Relaxed structures from a DFT study of Ag substituting for Al at the Σ5 (210)[001] symmetric tilt grain boundary in L12 Al3Sc

They can include metastable forms and reference structures, such as a clean host or a free molecule. Learned potentials proposed many of the starting structures, and made any amorphous part.

A bicrystal and its third vector (AgAl125Sc42), relaxed in r2SCAN:
168
Lattice="12.2598 0 0 0 9.1379 -0.0014 0 -0.004 26.3467" pbc="T T T"
Al 2.042 1.535 0.21
Al 6.129 1.535 0.21
Al 10.216 1.535 0.21
Sc 0.001 8.473 0.867
Sc 4.084 8.473 0.867
Sc 8.172 8.473 0.866
Al 2.042 4.008 1.259
Al 6.129 4.006 1.26
Al 10.216 4.006 1.26
Al 0 2.268 1.921
Al 4.085 2.268 1.921
Al 8.172 2.268 1.923
Al 2.042 6.921 2.252
Al 6.129 6.926 2.252
Al 10.216 6.926 2.252
Al 2.042 0.46 2.858
Al 6.129 0.46 2.857
Al 10.216 0.46 2.857
Sc 0 5.025 2.963
Sc 4.085 5.025 2.963
Sc 8.172 5.026 2.964
Al 0 7.794 3.825
Al 4.085 7.794 3.825
Al 8.172 7.796 3.824
Al 2.042 3.201 3.878
Al 6.128 3.202 3.877
Al 10.216 3.202 3.877
Sc 0 1.388 4.736
Sc 4.085 1.388 4.736
Sc 8.172 1.39 4.739
Al 2.042 5.925 4.808
Al 6.128 5.928 4.805
Al 10.216 5.928 4.805
Al 2.042 8.688 5.639
Al 6.127 8.689 5.636
Al 10.218 8.689 5.636
Al -0.001 4.116 5.696
Al 4.086 4.116 5.696
Al 8.172 4.119 5.696
Al 2.042 2.289 6.594
Al 6.125 2.293 6.592
Al 10.219 2.293 6.592
Sc 0.001 6.857 6.594
Sc 4.084 6.857 6.594
Sc 8.172 6.864 6.589
Al 0.005 0.465 7.492
Al 4.08 0.465 7.492
Al 8.172 0.469 7.486
Al 2.042 5.029 7.549
Al 6.128 5.033 7.545
Al 10.216 5.033 7.545
Sc 0.003 3.194 8.445
Sc 4.081 3.194 8.445
Sc 8.172 3.195 8.444
Al 2.042 7.798 8.382
Al 6.126 7.8 8.373
Al 10.219 7.8 8.373
Al 2.042 1.381 9.309
Al 6.121 1.386 9.308
Al 10.223 1.386 9.308
Al 8.172 5.927 9.348
Al 0 5.923 9.364
Al 4.084 5.922 9.364
Sc 0.007 8.696 10.233
Sc 4.077 8.696 10.233
Sc 8.172 8.702 10.212
Al 6.126 4.125 10.324
Al 10.219 4.125 10.324
Al 2.042 4.104 10.376
Al 2.042 6.783 10.917
Al 6.137 6.805 10.913
Al 10.207 6.805 10.913
Al 0.003 2.324 11.281
Al 4.082 2.324 11.281
Al 8.172 2.32 11.259
Al 6.132 0.583 11.917
Al 10.212 0.583 11.917
Al 2.042 0.64 11.958
Sc 4.127 5.316 12.32
Sc 8.172 5.259 12.307
Sc 12.218 5.317 12.32
Ag 2.043 3.066 12.962
Al 6.125 3.054 12.966
Al 10.219 3.054 12.966
Al 2.042 7.624 13.36
Al 6.137 7.609 13.375
Al 10.207 7.609 13.375
Sc 8.172 0.658 14.048
Sc 4.121 0.627 14.055
Sc 12.223 0.627 14.055
Al 2.042 5.14 14.404
Al 6.14 5.143 14.438
Al 10.205 5.143 14.438
Al 0.004 6.866 15.083
Al 4.081 6.866 15.083
Al 8.172 6.874 15.103
Al 2.042 2.213 15.361
Al 6.133 2.215 15.423
Al 10.212 2.215 15.423
Al 2.042 8.688 16.017
Al 6.133 8.679 16.031
Al 10.211 8.679 16.031
Sc 4.088 4.117 16.118
Sc 8.172 4.116 16.138
Sc 12.257 4.117 16.117
Al 8.172 1.349 16.997
Al 0.01 1.352 16.978
Al 4.075 1.352 16.978
Al 2.042 5.94 17.022
Al 6.129 5.94 17.048
Al 10.215 5.94 17.048
Al 2.042 3.204 17.942
Sc 0.001 7.756 17.896
Sc 4.084 7.756 17.896
Sc 8.172 7.756 17.908
Al 6.128 3.215 17.972
Al 10.217 3.215 17.972
Al 2.042 0.455 18.799
Al 6.126 0.458 18.802
Al 10.218 0.458 18.802
Al 0.005 5.025 18.853
Al 4.08 5.025 18.853
Al 8.172 5.026 18.864
Sc 0.002 2.285 19.752
Sc 4.083 2.285 19.752
Sc 8.172 2.285 19.758
Al 2.042 6.854 19.752
Al 6.127 6.853 19.757
Al 10.217 6.853 19.757
Al -0.001 8.68 20.648
Al 4.085 8.68 20.648
Al 2.042 4.11 20.706
Al 6.128 4.111 20.71
Al 10.217 4.111 20.71
Al 8.172 8.68 20.652
Al 2.042 1.354 21.54
Al 6.127 1.352 21.541
Al 10.217 1.352 21.541
Sc 0.001 5.949 21.606
Sc 4.084 5.949 21.606
Sc 8.172 5.951 21.611
Al 0 3.219 22.522
Al 4.085 3.219 22.522
Al 8.172 3.22 22.524
Al 2.042 7.765 22.467
Al 6.128 7.764 22.469
Al 10.217 7.764 22.469
Sc 0 0.45 23.381
Sc 4.085 0.45 23.381
Sc 8.172 0.449 23.381
Al 2.043 5.021 23.487
Al 6.128 5.023 23.49
Al 10.216 5.023 23.49
Al 2.042 2.35 24.095
Al 6.129 2.349 24.095
Al 10.216 2.349 24.095
Al -0.001 6.831 24.422
Al 4.086 6.831 24.423
Al 8.172 6.831 24.426
Al 2.042 8.569 25.084
Al 6.128 8.569 25.085
Al 10.217 8.569 25.085
Sc -0.001 3.904 25.478
Sc 4.086 3.904 25.478
Sc 8.172 3.903 25.478
Al 2.042 6.096 26.136
Al 6.13 6.097 26.138
Al 10.215 6.097 26.138

A bicrystal and its third vector (AgAl41Sc14), relaxed in r2SCAN:
56
Lattice="4.0866 0 0 0 9.1379 -0.0014 0 -0.0041 26.3217" pbc="T T T"
Al 2.043 1.531 0.213
Sc 0 8.464 0.866
Al 2.043 4.005 1.263
Al 0 2.263 1.923
Al 2.043 6.917 2.254
Al 2.043 0.454 2.858
Sc 0 5.019 2.97
Al 0 7.789 3.827
Al 2.043 3.196 3.881
Sc 0 1.383 4.743
Al 2.043 5.921 4.811
Al 2.043 8.683 5.642
Al 0 4.109 5.703
Al 2.043 2.286 6.603
Sc 0 6.853 6.599
Al 0 0.462 7.502
Al 2.043 5.026 7.56
Al 2.043 7.805 8.38
Sc 0 3.189 8.452
Al 2.043 1.386 9.32
Al 0 5.915 9.367
Sc 0 8.7 10.244
Al 2.043 4.106 10.384
Al 2.043 6.797 10.892
Al 0 2.338 11.308
Al 2.043 0.652 11.952
Sc 0 5.385 12.324
Ag 2.043 3.081 12.962
Al 2.043 7.622 13.337
Sc 0 0.59 14.054
Al 2.043 5.15 14.397
Al 0 6.86 15.067
Al 2.043 2.203 15.348
Al 2.043 8.68 16.009
Sc 0 4.111 16.079
Al 0 1.351 16.948
Al 2.043 5.936 17.006
Al 2.043 3.199 17.916
Sc 0 7.756 17.874
Al 2.043 0.458 18.772
Al 0 5.02 18.819
Sc 0 2.283 19.725
Al 2.043 6.851 19.727
Al 0 8.678 20.624
Al 2.043 4.104 20.681
Al 2.043 1.352 21.515
Sc 0 5.945 21.576
Al 2.043 7.76 22.442
Al 0 3.217 22.498
Sc 0 0.446 23.355
Al 2.043 5.017 23.464
Al 2.043 2.346 24.07
Al 0 6.825 24.396
Al 2.043 8.567 25.058
Sc 0 3.901 25.454
Al 2.043 6.092 26.11
